Relaxed structures from a DFT study of an O vacancy in a stack of amorphous Al2O3 between TaN(001) electrodes

They can include metastable forms and reference structures, such as a clean host or a free molecule. Learned potentials proposed many of the starting structures, and made any amorphous part.

A periodic cell (Al74N65O110Ta65), relaxed in HSE06:
314
Lattice="11.2093 0 0 0 11.2093 0 0.1236 -0.2526 26.5632" pbc="T T T"
Ta 6.497 2.24 0.043
N 6.237 4.514 0.046
N 5.285 8.87 0.028
Ta 1.944 1.462 0.128
Ta 10.839 3.055 0.092
N 1.816 3.642 0.068
Ta 4.087 4.041 0.11
Ta 8.337 5.067 0.093
Ta 5.765 6.695 0.123
N 9.591 9.644 0.066
Ta 4.974 11.096 0.122
N 7.102 0.186 0.155
Ta 9.277 0.614 0.213
Ta 1.458 5.801 0.177
Ta 10.023 7.464 0.207
Ta 3.204 8.209 0.172
Ta 0.495 10.244 0.202
Ta 4.555 2.054 2.036
Ta 8.794 2.941 2.009
Ta 10.361 5.445 2.039
N 2.544 1.508 2.145
Ta 3.385 6.285 2.144
Ta 7.807 7.107 2.135
N 7.577 9.308 2.094
N 6.739 2.376 2.246
Ta 1.75 3.486 2.224
Ta 5.976 4.398 2.201
N 5.605 6.589 2.24
N 3.171 8.549 2.225
N 0.545 9.731 2.244
Ta 9.65 9.919 2.199
Ta 2.428 10.655 2.209
N 4.723 10.963 2.174
N 9.036 0.802 2.349
N 1.322 5.557 2.337
Ta 1.03 7.761 2.293
Ta 5.408 8.81 2.265
Ta 6.913 0.188 2.381
Ta 11.206 1.19 2.351
N 10.863 3.317 2.354
N 3.818 4.135 2.388
N 8.166 4.994 2.36
N 9.973 7.614 2.363
N 8.598 2.777 4.246
Ta 7.245 9.335 4.247
Ta 2.085 1.482 4.271
N 4.264 1.893 4.267
N 10.464 5.379 4.293
Ta 5.702 6.868 4.313
Ta 2.925 8.335 4.315
Ta 0.389 10.339 4.301
Ta 6.435 2.363 4.448
N 6.109 4.613 4.425
N 3.599 6.215 4.394
N 7.82 7.152 4.433
N 2.627 10.56 4.43
Ta 4.893 11.094 4.355
Ta 9.199 0.666 4.502
N 1.785 3.682 4.536
Ta 1.404 5.943 4.452
N 0.766 8.136 4.479
N 5.085 8.945 4.501
N 9.47 9.677 4.459
N 7.046 0.277 4.592
Ta 10.7 3.305 4.592
Ta 3.996 3.985 4.553
Ta 8.295 4.918 4.585
Ta 9.957 7.43 4.558
N 0.026 1.235 4.676
Ta 8.718 2.988 6.443
N 3.165 8.526 6.447
N 2.326 1.486 6.505
Ta 4.424 2.121 6.545
N 5.595 6.749 6.542
N 7.334 9.3 6.473
N 0.423 10.115 6.548
N 9.214 0.857 6.644
N 6.639 2.311 6.601
Ta 10.3 5.517 6.552
N 1.246 5.68 6.559
Ta 3.31 6.398 6.574
Ta 1.02 7.937 6.622
N 4.788 11.131 6.6
N 10.871 3.33 6.696
N 3.897 4.317 6.656
Ta 6.071 4.444 6.696
Ta 7.834 7.225 6.711
N 10.007 7.713 6.726
Ta 9.424 9.854 6.712
Ta 7.091 0.223 6.758
Ta 1.834 3.598 6.828
N 8.16 5.045 6.782
Ta 5.242 9 6.753
Ta 2.554 10.564 6.814
Ta 0.198 1.14 6.9
Ta 5.745 6.821 8.619
Ta 8.965 0.584 8.735
Ta 6.368 2.619 8.701
Ta 1.444 5.844 8.654
N 3.537 6.388 8.732
Ta 3.071 8.57 8.7
N 4.337 2.04 8.819
Ta 10.932 3.267 8.768
Ta 3.799 4.217 8.792
Ta 8.123 5.301 8.819
Ta 9.711 7.671 8.825
Ta 7.342 9.269 8.799
Ta 0.549 10.3 8.762
Ta 4.912 10.934 8.82
N 6.896 0.289 8.94
Ta 2.158 1.716 8.859
N 8.619 2.898 8.865
N 6 4.713 8.898
N 10.396 5.463 8.907
N 0.858 8.032 8.863
N 5.215 8.838 9.015
N 9.572 9.767 8.958
N 1.719 3.788 9.079
N 2.682 10.768 9.097
N 11.135 1.149 9.155
N 7.541 7.182 9.683
O 6.613 2.78 10.819
Al 8.552 3.003 10.838
O 10.275 7.417 10.849
Al 0.973 7.994 10.845
O 2.77 8.544 10.825
O 9.187 0.921 10.95
O 10.528 3.247 10.858
O 3.847 4.444 10.92
O 8.589 4.908 10.918
Al 10.514 5.494 10.911
O 1.203 5.954 10.859
O 7.515 9.501 10.908
O 4.612 10.89 10.94
O 1.71 1.68 11.006
O 0.769 9.998 10.982
Al 2.791 10.366 11.005
Al 11.084 1.477 11.078
Al 7.181 7.834 11.304
Al 5.202 3.526 11.659
Al 8.487 10.652 11.761
Al 2.498 5.162 11.88
Al 5.338 0.538 12.278
O 5.757 7.98 12.338
O 4.359 2.08 12.351
O 2.656 -0.072 12.641
O 7.16 0.439 12.559
Al 2.517 1.899 12.576
O 9.654 9.56 12.63
O 8.55 3.145 12.672
O 10.263 5.708 12.705
O 8.106 7.103 12.667
O 0.596 8.079 12.672
Al 0.186 10.05 12.729
O 11.101 0.665 12.751
Al 8.632 5.026 12.775
Al 9.952 7.595 12.805
O 2.002 3.805 12.902
O 5.748 4.575 12.92
O 2.898 6.508 12.985
Al 4.351 7.429 13.231
Al 7.986 1.724 13.473
Al 6.856 7.871 13.833
Al 1.827 7.948 13.945
O 3.415 8.77 13.914
O 4.957 0.033 14.007
Al 3.328 10.498 14.128
O 1.745 1.773 14.288
Al 11.008 1.3 14.396
O 6.639 2.327 14.439
Al 6.484 4.088 14.359
O 8.004 5.001 14.449
O 0.999 9.691 14.427
O 9.105 0.875 14.539
Al 1.302 3.776 14.565
O 5.45 7.085 14.584
O 10.836 3.007 14.795
O 9.948 7.602 14.782
Al 5.639 1.113 15.233
O 1.548 7.165 15.501
Al 8.468 8.264 15.595
O 2.819 11.052 15.723
Al 11.055 6.549 15.768
Al 2.655 1.686 15.924
O 2.495 3.527 15.861
O 11.247 0.487 15.991
O 4.437 2.09 16.026
O 6.052 4.625 16.029
Al 8.601 0.173 16.068
Al 10.268 4.035 16.112
O 3.873 5.645 16.113
Al 1.214 10.366 16.077
Al 5.476 6.417 16.195
O 6.794 0.278 16.295
Al 7.907 5.183 16.277
O 7.385 6.906 16.414
Al 4.146 3.902 16.505
O 8.512 3.523 16.577
O 8.817 9.714 16.636
O 9.627 5.669 16.659
Al 2.492 6.347 16.82
O 9.274 1.129 17.404
O 1.802 1.502 17.507
Al 11.153 1.531 17.508
O 11.159 7.244 17.518
O 10.975 3.326 17.597
O 0.97 9.747 17.739
O 5.396 7.023 17.829
Al 8.216 2.439 17.908
O 2.899 7.676 17.914
Al 6.186 0.251 18.027
O 6.517 2.041 18.191
O 1.951 5.301 18.17
O 4.248 3.854 18.252
Al 9.696 6.493 18.339
O 4.897 10.391 18.329
Al 1.251 8.073 18.368
O 8.577 7.921 18.53
Al 8.708 9.658 18.454
Al 7.002 7.087 18.563
Al 0.569 4.408 18.737
O 8.052 5.576 18.658
O 7.487 10.822 19.063
Al 2.383 1.57 19.197
Al 4.351 7.519 19.248
O 11.186 1.076 19.277
Al 5.39 2.913 19.323
O 4.153 1.547 19.436
O 10.122 9.802 19.404
Al 0.529 10.544 19.352
O 8.809 2.91 19.519
Al 3.128 4.621 19.484
O 2.267 -0.186 19.623
O 1.727 3.259 19.555
O 10.659 5.55 19.562
Al 3.95 10.411 19.759
O 6.183 7.835 19.949
O 6.274 4.307 20.028
Al 7.989 4.447 20.024
O 4.062 5.987 20.092
O 1.115 7.749 20.072
O 3.514 8.758 20.312
Al 9.936 1.789 20.425
Al 7.406 0.084 20.909
O 6.37 1.766 20.946
O 4.071 3.579 20.879
O 9.179 0.387 21.116
O 1.634 5.135 21.137
Al 0.202 6.484 21.117
Al 9.83 9.661 21.199
O 0.57 10.086 21.151
O 4.637 -0.153 21.269
O 2.346 1.627 21.339
Al 4.308 1.694 21.28
O 10.834 2.996 21.341
Al 5.123 5.033 21.27
O 7.901 9.476 21.339
Al 1.436 3.292 21.383
Al 2.009 8.658 21.389
O 10.203 7.827 21.513
O 8.432 4.945 21.603
Al 6.766 8.033 21.657
Al 1.627 0.11 21.928
O 5.937 6.41 22.055
Al 9.669 3.951 22.439
O 1.505 7.369 22.591
O 2.617 10.032 22.638
O 6.856 0.075 22.737
O 8.506 2.598 22.746
O 10.821 5.351 22.656
O 5.409 8.728 22.736
Al 6.63 2.312 22.773
Al 5.208 10.482 22.838
O 6.12 4.137 22.892
Al 1.975 5.387 22.946
O 7.961 7.292 22.891
O 0.421 0.804 23.003
O 4.8 1.862 22.972
O 1.748 3.542 23.113
O 3.765 5.638 23.082
Al 7.386 5.594 23.058
Al 9.551 7.876 23.145
O 9.786 9.727 23.141
Al 4.724 7.213 23.462
Al 8.171 10.489 23.606
Al 0.98 2.205 24.017
Al 4.876 4.589 24.182
Al 10.854 10.924 24.176
O 8.724 4.92 24.268
O 10.618 3.06 24.377
O 4.501 10.867 24.44
O 9.159 0.477 24.505
Al 8.774 2.297 24.498
Al 10.6 5.364 24.465
O 10.492 7.269 24.514
Al 1.209 7.684 24.46
O 3.23 8.134 24.528
Al 2.827 9.99 24.495
O 2.434 1.292 24.57
Al 4.168 1.671 24.574
O 6.915 2.087 24.581
O 1.334 5.802 24.593
O 5.773 6.216 24.569
O 7.548 9.297 24.649
O 0.932 9.605 24.578
N 0.139 0.714 25.769
N 10.647 5.04 26.336
N 4.362 1.628 26.44
N 8.785 2.561 26.383
N 3.732 5.88 26.532
N 8.015 6.928 26.46
N 1.147 7.745 26.515
Ta 7.528 8.968 26.515
N 2.829 10.265 26.477

A periodic cell (Al74N65O110Ta65), relaxed in HSE06:
314
Lattice="11.2093 0 0 0 11.2093 0 0.1236 -0.2526 26.5632" pbc="T T T"
N 7.114 0.186 0.125
Ta 6.527 2.247 0.056
Ta 10.86 3.033 0.092
N 1.83 3.621 0.09
Ta 4.102 4.031 0.131
N 6.246 4.5 0.058
Ta 8.361 5.041 0.088
Ta 5.769 6.671 0.127
N 9.616 9.653 0.056
Ta 4.982 11.062 0.127
Ta 9.286 0.612 0.196
Ta 1.962 1.447 0.151
Ta 1.471 5.771 0.176
Ta 10.03 7.458 0.192
Ta 3.235 8.201 0.174
Ta 0.52 10.229 0.208
Ta 8.78 2.935 1.991
Ta 10.365 5.455 2.027
N 7.603 9.29 2.005
Ta 4.585 2.035 2.065
Ta 3.389 6.26 2.142
Ta 7.797 7.101 2.145
N 2.591 1.494 2.169
Ta 5.999 4.385 2.228
N 3.181 8.522 2.247
Ta 5.423 8.794 2.207
N 0.575 9.702 2.242
Ta 9.683 9.905 2.188
Ta 2.446 10.643 2.221
N 4.739 10.944 2.178
N 9.045 0.801 2.338
N 6.759 2.352 2.268
N 10.835 3.321 2.343
Ta 1.731 3.445 2.257
N 1.328 5.528 2.342
N 5.601 6.573 2.266
N 9.983 7.626 2.344
Ta 1.048 7.728 2.279
Ta 6.94 0.166 2.354
Ta 11.189 1.174 2.36
N 3.823 4.109 2.407
N 8.18 4.982 2.357
Ta 7.292 9.355 4.17
Ta 2.074 1.45 4.287
N 4.306 1.857 4.311
N 8.667 2.767 4.31
N 10.509 5.411 4.255
Ta 2.948 8.328 4.347
Ta 0.418 10.312 4.3
N 3.607 6.194 4.398
Ta 5.716 6.827 4.351
N 7.812 7.136 4.412
N 9.504 9.628 4.446
N 2.656 10.536 4.439
Ta 4.922 11.052 4.355
Ta 9.19 0.603 4.49
Ta 6.492 2.403 4.462
N 1.773 3.654 4.535
N 6.141 4.614 4.452
Ta 1.43 5.931 4.474
Ta 9.954 7.433 4.508
N 0.785 8.107 4.465
N 5.137 8.905 4.46
N 7.041 0.285 4.604
Ta 10.76 3.35 4.582
Ta 4.038 3.968 4.564
Ta 8.365 4.944 4.578
N 11.198 1.22 4.673
N 7.375 9.241 6.215
N 2.327 1.454 6.533
Ta 8.6 2.935 6.528
Ta 10.28 5.394 6.499
N 5.587 6.66 6.518
N 3.236 8.499 6.463
N 0.41 10.061 6.531
Ta 4.415 2.092 6.571
N 6.586 2.208 6.607
N 1.21 5.681 6.588
Ta 3.3 6.36 6.586
Ta 1.042 7.936 6.618
N 4.798 11.062 6.608
N 9.171 0.735 6.658
N 10.762 3.189 6.681
N 3.803 4.242 6.66
Ta 6.026 4.422 6.73
Ta 7.814 7.212 6.681
N 10.035 7.591 6.697
Ta 5.354 8.898 6.735
Ta 9.404 9.717 6.735
Ta 7.029 0.072 6.834
Ta 1.716 3.561 6.826
N 8.111 5.021 6.767
Ta 2.571 10.514 6.813
Ta 0.198 1.026 6.892
Ta 5.731 6.867 8.604
Ta 6.412 2.568 8.723
Ta 1.431 5.813 8.666
N 3.534 6.37 8.749
Ta 3.081 8.549 8.669
Ta 8.99 0.582 8.77
N 4.325 2.014 8.836
Ta 10.924 3.324 8.751
Ta 3.932 4.208 8.778
Ta 8.063 5.288 8.824
Ta 9.67 7.667 8.803
Ta 0.547 10.293 8.751
Ta 4.965 11.01 8.832
Ta 2.114 1.736 8.854
N 8.621 2.907 8.867
N 10.375 5.454 8.884
N 0.919 8.016 8.921
Ta 7.34 9.372 8.892
N 6.943 0.38 9.034
N 6.017 4.721 8.951
N 5.181 8.904 9.005
N 9.606 9.78 8.995
N 11.139 1.176 9.138
N 1.803 3.803 9.057
N 2.691 10.737 9.09
N 7.541 7.215 9.665
O 6.63 2.737 10.811
O 10.543 3.285 10.848
O 10.232 7.403 10.841
Al 8.558 3.003 10.858
O 3.901 4.487 10.949
O 8.549 4.901 10.887
Al 10.446 5.459 10.934
O 1.155 5.934 10.855
Al 0.873 7.953 10.87
O 4.63 10.97 10.938
O 9.208 0.944 10.95
O 1.716 1.709 11.007
O 2.957 8.566 10.958
O 7.527 9.536 10.956
O 0.849 9.938 11.018
Al 2.785 10.464 10.995
Al 11.092 1.513 11.08
Al 7.204 7.847 11.3
Al 5.289 3.589 11.656
Al 8.498 10.692 11.815
Al 2.485 5.158 11.857
O 5.685 7.997 12.188
Al 5.354 0.623 12.289
Al 3.957 7.882 12.336
O 4.397 2.181 12.385
O 2.692 0.036 12.619
O 7.172 0.488 12.579
Al 2.535 1.959 12.586
O 9.65 9.559 12.635
O 11.101 0.654 12.735
O 8.577 3.15 12.672
O 10.141 5.702 12.703
O 8.013 7.091 12.686
O 0.559 8.044 12.694
O 6.135 4.594 12.805
Al 8.444 5.066 12.772
O 2.864 6.588 12.835
Al 9.894 7.565 12.845
Al 0.178 10.028 12.752
O 2.008 3.832 12.921
Al 7.989 1.77 13.51
O 3.368 8.861 13.699
Al 6.617 7.873 13.8
Al 1.863 7.91 13.925
O 4.956 0.082 14.002
Al 3.32 10.553 14.099
O 1.737 1.78 14.282
Al 11.024 1.305 14.385
Al 6.521 4.141 14.409
O 0.993 9.704 14.415
O 9.105 0.878 14.544
O 6.632 2.368 14.466
O 8.058 4.999 14.541
Al 1.273 3.827 14.589
O 5.369 7.074 14.596
O 10.825 3.009 14.789
O 9.893 7.608 14.776
Al 5.636 1.141 15.247
O 1.543 7.188 15.491
Al 8.364 8.271 15.524
Al 11.032 6.569 15.75
O 2.818 11.05 15.713
Al 2.637 1.688 15.922
O 2.463 3.517 15.878
O 11.25 0.489 15.985
O 4.419 2.097 16.038
Al 8.592 0.157 16.063
Al 10.21 4.02 16.093
O 6.032 4.644 16.058
O 3.829 5.617 16.141
Al 1.212 10.363 16.067
Al 5.409 6.441 16.163
O 6.787 0.287 16.299
Al 7.892 5.21 16.367
Al 4.117 3.901 16.526
O 7.405 6.953 16.477
O 8.487 3.52 16.611
O 8.778 9.692 16.626
O 9.651 5.657 16.67
Al 2.464 6.352 16.821
O 9.267 1.108 17.406
O 1.799 1.486 17.513
Al 11.147 1.526 17.501
O 11.161 7.258 17.509
O 10.965 3.318 17.571
O 0.972 9.759 17.741
O 5.374 7.017 17.823
Al 8.206 2.414 17.916
O 2.887 7.68 17.913
Al 6.184 0.236 18.03
O 6.507 2.025 18.206
O 1.929 5.309 18.18
O 4.221 3.841 18.271
Al 9.702 6.501 18.329
O 4.89 10.386 18.339
Al 1.247 8.082 18.369
Al 8.711 9.644 18.442
Al 7 7.106 18.506
O 8.03 5.555 18.597
O 8.595 7.911 18.601
Al 0.552 4.396 18.715
O 7.483 10.803 19.075
Al 2.385 1.574 19.195
Al 4.35 7.519 19.237
O 11.179 1.08 19.277
Al 5.377 2.91 19.323
Al 0.526 10.551 19.347
O 4.15 1.539 19.45
O 10.118 9.814 19.401
O 8.805 2.904 19.522
Al 3.108 4.632 19.491
O 1.713 3.256 19.552
O 10.646 5.54 19.555
O 2.261 -0.18 19.651
Al 3.949 10.413 19.771
O 6.199 7.833 19.937
O 6.266 4.305 20.02
Al 7.979 4.451 19.993
O 4.055 5.992 20.096
O 1.114 7.741 20.072
O 3.515 8.756 20.314
Al 9.934 1.787 20.425
Al 7.403 0.099 20.908
O 4.064 3.581 20.89
O 6.368 1.77 20.95
O 9.177 0.39 21.129
O 1.636 5.134 21.133
Al 0.199 6.472 21.102
O 0.568 10.076 21.146
Al 9.852 9.648 21.195
O 4.635 -0.151 21.284
O 2.348 1.634 21.349
Al 4.304 1.699 21.291
O 10.833 2.993 21.343
Al 5.121 5.034 21.258
Al 1.436 3.291 21.379
Al 2.013 8.645 21.387
O 7.907 9.495 21.408
O 10.205 7.813 21.506
O 8.422 4.949 21.577
Al 6.771 8.025 21.65
Al 1.638 0.1 21.905
O 5.933 6.408 22.056
Al 9.657 3.962 22.406
O 10.817 5.343 22.648
O 1.514 7.357 22.596
O 2.614 10.021 22.638
O 6.854 0.106 22.743
O 8.516 2.603 22.744
O 5.418 8.725 22.742
Al 6.634 2.301 22.778
Al 5.224 10.481 22.844
O 6.129 4.131 22.894
Al 1.986 5.388 22.94
O 7.969 7.276 22.884
O 0.45 0.792 23.007
O 4.799 1.871 22.984
O 1.757 3.545 23.108
O 3.772 5.63 23.092
Al 7.385 5.584 23.052
Al 9.56 7.863 23.142
O 9.832 9.711 23.132
Al 4.739 7.203 23.461
Al 8.201 10.473 23.528
Al 1.007 2.201 24.004
Al 4.884 4.576 24.182
Al 10.874 10.911 24.173
O 8.738 4.906 24.262
O 10.653 3.038 24.412
O 4.505 10.866 24.443
O 9.177 0.464 24.48
Al 8.79 2.282 24.486
Al 10.612 5.345 24.459
O 10.502 7.255 24.513
Al 1.224 7.67 24.464
O 3.236 8.122 24.53
Al 2.837 9.973 24.489
O 2.448 1.302 24.6
Al 4.184 1.661 24.588
O 6.925 2.089 24.589
O 1.339 5.785 24.591
O 5.786 6.201 24.572
O 7.588 9.299 24.607
O 0.95 9.593 24.589
N 0.153 0.685 25.785
N 10.661 5.028 26.338
N 8.804 2.549 26.372
N 4.402 1.615 26.459
N 3.737 5.867 26.529
N 8.021 6.926 26.479
N 1.169 7.726 26.514
N 5.412 8.6 26.533
Ta 7.503 8.979 26.468
N 2.846 10.252 26.486

A periodic cell (Al74N65O110Ta65), relaxed in HSE06:
314
Lattice="11.2093 0 0 0 11.2093 0 0.1236 -0.2526 26.5632" pbc="T T T"
N 9.613 9.665 0.042
N 7.116 0.196 0.127
Ta 1.969 1.458 0.148
Ta 6.519 2.259 0.073
Ta 10.862 3.054 0.108
N 1.841 3.637 0.073
Ta 4.092 4.038 0.127
N 6.245 4.505 0.057
Ta 8.363 5.072 0.096
Ta 5.793 6.677 0.13
Ta 4.99 11.055 0.134
Ta 9.284 0.623 0.208
Ta 1.508 5.794 0.169
Ta 10.06 7.479 0.192
Ta 3.198 8.203 0.164
Ta 0.516 10.248 0.199
Ta 8.773 2.945 2.011
Ta 10.319 5.464 2.026
N 7.596 9.282 2.014
Ta 4.568 2.053 2.062
Ta 3.391 6.265 2.115
Ta 7.81 7.083 2.145
N 2.573 1.512 2.169
Ta 1.718 3.469 2.24
Ta 5.989 4.401 2.227
N 3.183 8.539 2.219
Ta 5.418 8.817 2.227
N 0.553 9.724 2.233
Ta 9.658 9.917 2.177
Ta 2.431 10.656 2.21
N 4.717 10.96 2.175
N 9.031 0.812 2.347
N 6.745 2.362 2.279
N 10.829 3.332 2.343
N 1.301 5.556 2.321
N 5.598 6.599 2.256
N 9.982 7.646 2.335
Ta 1.05 7.757 2.283
Ta 6.925 0.169 2.355
Ta 11.181 1.181 2.359
N 3.807 4.125 2.397
N 8.152 4.965 2.378
Ta 7.281 9.362 4.173
Ta 2.051 1.463 4.279
N 4.274 1.875 4.313
N 8.645 2.772 4.324
N 10.495 5.429 4.258
Ta 5.691 6.844 4.337
Ta 2.95 8.327 4.305
Ta 0.391 10.322 4.298
Ta 4.9 11.072 4.339
N 3.599 6.2 4.378
N 7.784 7.143 4.415
N 2.632 10.544 4.421
Ta 9.177 0.611 4.487
Ta 6.466 2.407 4.471
N 1.76 3.668 4.524
Ta 4.044 3.985 4.537
N 6.131 4.629 4.457
Ta 1.425 5.946 4.453
Ta 9.914 7.438 4.497
N 0.77 8.11 4.473
N 5.128 8.926 4.496
N 9.482 9.636 4.452
N 7.02 0.29 4.605
Ta 10.74 3.374 4.582
Ta 8.343 4.952 4.592
N 11.175 1.245 4.654
N 7.323 9.237 6.216
N 3.209 8.498 6.422
N 2.305 1.485 6.524
Ta 8.576 2.955 6.528
Ta 10.262 5.417 6.495
N 5.57 6.679 6.537
N 0.369 10.069 6.516
Ta 4.405 2.099 6.572
N 6.572 2.216 6.623
N 3.788 4.247 6.627
N 1.194 5.703 6.57
Ta 3.293 6.368 6.568
Ta 1.016 7.944 6.625
N 4.76 11.073 6.566
N 9.128 0.75 6.668
N 10.734 3.214 6.694
Ta 6.017 4.436 6.74
Ta 7.777 7.228 6.702
N 9.999 7.602 6.699
Ta 9.359 9.725 6.743
Ta 2.53 10.534 6.743
Ta 6.994 0.067 6.828
Ta 1.691 3.593 6.808
N 8.108 5.034 6.808
Ta 5.311 8.909 6.794
Ta 0.162 1.048 6.864
Ta 5.709 6.831 8.627
Ta 2.904 8.617 8.597
Ta 6.389 2.593 8.732
Ta 1.435 5.82 8.651
N 3.505 6.393 8.733
Ta 0.45 10.312 8.704
Ta 4.933 11.079 8.72
Ta 8.947 0.568 8.777
Ta 2.067 1.715 8.778
N 4.293 1.999 8.842
Ta 10.913 3.328 8.764
Ta 3.89 4.192 8.756
Ta 9.642 7.68 8.815
N 8.591 2.915 8.901
Ta 8.042 5.32 8.852
N 10.382 5.463 8.918
N 0.829 8.031 8.899
Ta 7.332 9.328 8.947
N 6.913 0.378 9.037
N 5.995 4.721 8.961
N 9.542 9.773 9.028
N 11.093 1.179 9.108
N 1.774 3.789 9.061
N 5.087 8.889 9.105
N 2.625 10.782 9.066
N 7.502 7.222 9.75
Al 8.56 3.075 10.849
Al 0.878 8.009 10.846
O 6.61 2.785 10.855
O 10.537 3.176 10.865
O 3.829 4.447 10.899
O 8.629 4.943 10.924
Al 10.506 5.558 10.915
O 1.214 6.001 10.867
O 10.258 7.441 10.861
O 2.812 8.767 10.868
Al 4.587 8.988 10.871
O 9.208 0.817 10.971
O 1.729 1.448 10.995
O 0.668 10.016 11.027
Al 2.391 10.717 10.973
Al 11.021 1.409 11.058
O 7.385 9.45 11.086
O 4.685 10.751 11.08
Al 7.179 7.719 11.493
Al 5.183 3.55 11.632
Al 8.453 10.615 11.823
Al 2.508 5.178 11.867
O 5.395 7.805 11.876
Al 5.367 0.586 12.338
O 4.341 2.076 12.305
O 7.169 0.462 12.598
Al 2.509 1.903 12.593
O 2.655 -0.025 12.692
O 8.558 3.185 12.656
O 10.329 5.71 12.729
O 8.173 6.998 12.704
O 0.587 8.088 12.689
O 9.605 9.533 12.722
O 11.097 0.649 12.784
Al 8.638 5.14 12.787
Al 9.901 7.583 12.846
Al 0.132 10.022 12.818
O 1.991 3.783 12.857
O 5.663 4.611 12.908
O 2.926 6.504 13.001
Al 4.471 7.344 13.335
Al 7.986 1.786 13.462
O 3.452 8.773 13.836
Al 1.893 7.904 13.896
O 4.958 0.065 14.031
Al 3.347 10.483 14.138
O 1.736 1.812 14.305
Al 6.452 4.132 14.313
Al 10.992 1.327 14.406
O 6.607 2.362 14.402
O 8.032 4.916 14.446
O 1.009 9.682 14.447
O 9.099 0.941 14.54
Al 1.32 3.743 14.543
O 5.555 7.207 14.592
O 10.842 3.035 14.809
O 9.914 7.604 14.889
Al 5.639 1.156 15.239
O 1.576 7.148 15.473
O 2.822 -0.139 15.72
Al 11.108 6.506 15.748
Al 2.665 1.707 15.937
O 2.507 3.56 15.852
Al 8.586 0.226 16.044
O 11.246 0.502 15.994
O 4.438 2.113 16.042
O 6.047 4.625 16.004
Al 10.266 4.058 16.125
O 3.898 5.668 16.089
Al 5.493 6.491 16.115
Al 8.72 8.004 16.14
Al 1.221 10.381 16.074
Al 7.875 5.144 16.201
O 6.79 0.32 16.291
O 7.371 6.863 16.372
Al 4.175 3.938 16.499
O 8.767 9.757 16.548
O 8.52 3.537 16.629
O 9.575 5.703 16.688
Al 2.528 6.358 16.81
O 9.271 1.122 17.418
O 1.811 1.514 17.513
Al 11.165 1.542 17.513
O 11.184 7.228 17.51
O 10.987 3.339 17.599
O 0.964 9.745 17.728
O 5.424 7.026 17.805
Al 8.223 2.44 17.944
O 2.922 7.692 17.899
Al 6.165 0.282 18.023
O 6.521 2.06 18.198
O 4.258 3.871 18.248
O 1.982 5.315 18.165
O 8.626 7.967 18.165
O 4.903 10.387 18.311
Al 9.759 6.454 18.378
Al 1.277 8.077 18.361
Al 8.713 9.748 18.404
Al 7.021 7.091 18.535
Al 0.616 4.401 18.735
O 8.137 5.701 18.829
O 7.48 10.848 19.043
Al 2.408 1.565 19.206
Al 4.38 7.522 19.221
O 11.188 1.073 19.274
Al 5.393 2.938 19.322
Al 0.533 10.541 19.345
O 4.181 1.541 19.426
O 10.115 9.774 19.376
O 8.83 2.928 19.539
Al 3.151 4.636 19.496
O 1.755 3.258 19.555
O 10.729 5.542 19.58
O 2.281 11.01 19.605
Al 3.969 10.407 19.752
O 6.258 7.86 19.917
O 6.307 4.32 20.01
Al 8.018 4.461 20.081
O 4.103 5.997 20.085
O 1.14 7.763 20.064
O 3.551 8.751 20.3
Al 9.954 1.8 20.44
Al 7.417 0.086 20.91
O 4.115 3.574 20.862
O 6.39 1.768 20.952
O 9.192 0.385 21.093
O 1.691 5.125 21.14
O 0.564 10.104 21.135
Al 0.252 6.494 21.151
Al 9.836 9.67 21.19
O 4.673 -0.163 21.258
O 2.369 1.618 21.318
Al 4.351 1.683 21.276
Al 5.159 5.033 21.272
O 7.924 9.472 21.288
O 10.861 2.995 21.352
Al 1.459 3.283 21.389
Al 2.047 8.66 21.381
O 10.217 7.829 21.497
Al 6.798 8.034 21.648
O 8.463 4.936 21.656
Al 1.633 0.112 21.925
O 5.966 6.418 22.037
Al 9.705 3.942 22.485
O 1.517 7.367 22.567
O 2.628 10.03 22.616
O 6.886 0.065 22.729
O 10.867 5.347 22.659
O 5.432 8.724 22.722
Al 6.65 2.316 22.782
O 8.528 2.586 22.753
Al 5.238 10.476 22.838
O 6.135 4.137 22.881
O 7.984 7.3 22.883
O 0.443 0.81 23.006
O 4.821 1.851 22.973
Al 2.012 5.363 22.955
O 1.781 3.524 23.118
O 3.798 5.633 23.084
Al 7.4 5.607 23.091
Al 9.57 7.89 23.139
O 9.797 9.742 23.128
Al 4.758 7.209 23.461
Al 8.195 10.509 23.629
Al 1.004 2.197 24.043
Al 4.904 4.579 24.192
Al 10.876 10.929 24.182
O 8.754 4.924 24.279
O 10.636 3.074 24.364
Al 1.237 7.688 24.45
O 4.523 10.861 24.432
O 9.186 0.49 24.51
Al 8.783 2.305 24.51
Al 10.633 5.374 24.474
O 5.833 6.199 24.547
O 10.521 7.276 24.494
O 3.242 8.136 24.505
Al 2.846 9.998 24.491
O 2.464 1.279 24.579
Al 4.197 1.665 24.586
O 6.927 2.091 24.587
O 1.365 5.805 24.584
O 7.56 9.291 24.619
O 0.954 9.614 24.565
N 0.161 0.728 25.77
N 10.678 5.056 26.345
N 8.805 2.57 26.391
N 4.4 1.608 26.458
N 3.775 5.884 26.499
N 8.049 6.937 26.467
N 1.16 7.749 26.495
Ta 7.521 8.968 26.493
N 2.847 10.26 26.475
N 5.408 8.595 26.557
